Relaxed structures: Au3In2 with Bi on 1 of 8 In sites

The cell and atoms relaxed within their starting symmetry. The learned potential PET-MAD chose the sites of any additives.

The crystal (Au12BiIn7), relaxed in r2SCAN:
{"group": "Cm", "cell": {"a": 11.492, "b": 9.193, "c": 9.905, "beta": 124.09}, "sites": [["Au", "2a", 0.003, 0, 0.5351], ["Au", "2a", 0.061, 0.5, 0.7852], ["Au", "2a", 0.0866, 0, 0.8795], ["Au", "2a", 0.4128, 0, 0.1312], ["Au", "2a", 0.4503, 0.5, 0.2208], ["Au", "2a", 0.4814, 0, 0.4577], ["Au", "4b", 0.1835, 0.2836, 0.6675], ["Au", "4b", 0.2496, 0.2659, 0.9991], ["Au", "4b", 0.3142, 0.2697, 0.3246], ["Bi", "2a", 0.3104, 0, 0.7957], ["In", "2a", 0.1512, 0.5, 0.1198], ["In", "2a", 0.1859, 0, 0.2049], ["In", "2a", 0.3553, 0.5, 0.8916], ["In", "4b", 0.0783, 0.2699, 0.3363], ["In", "4b", 0.4249, 0.2705, 0.6619]]}
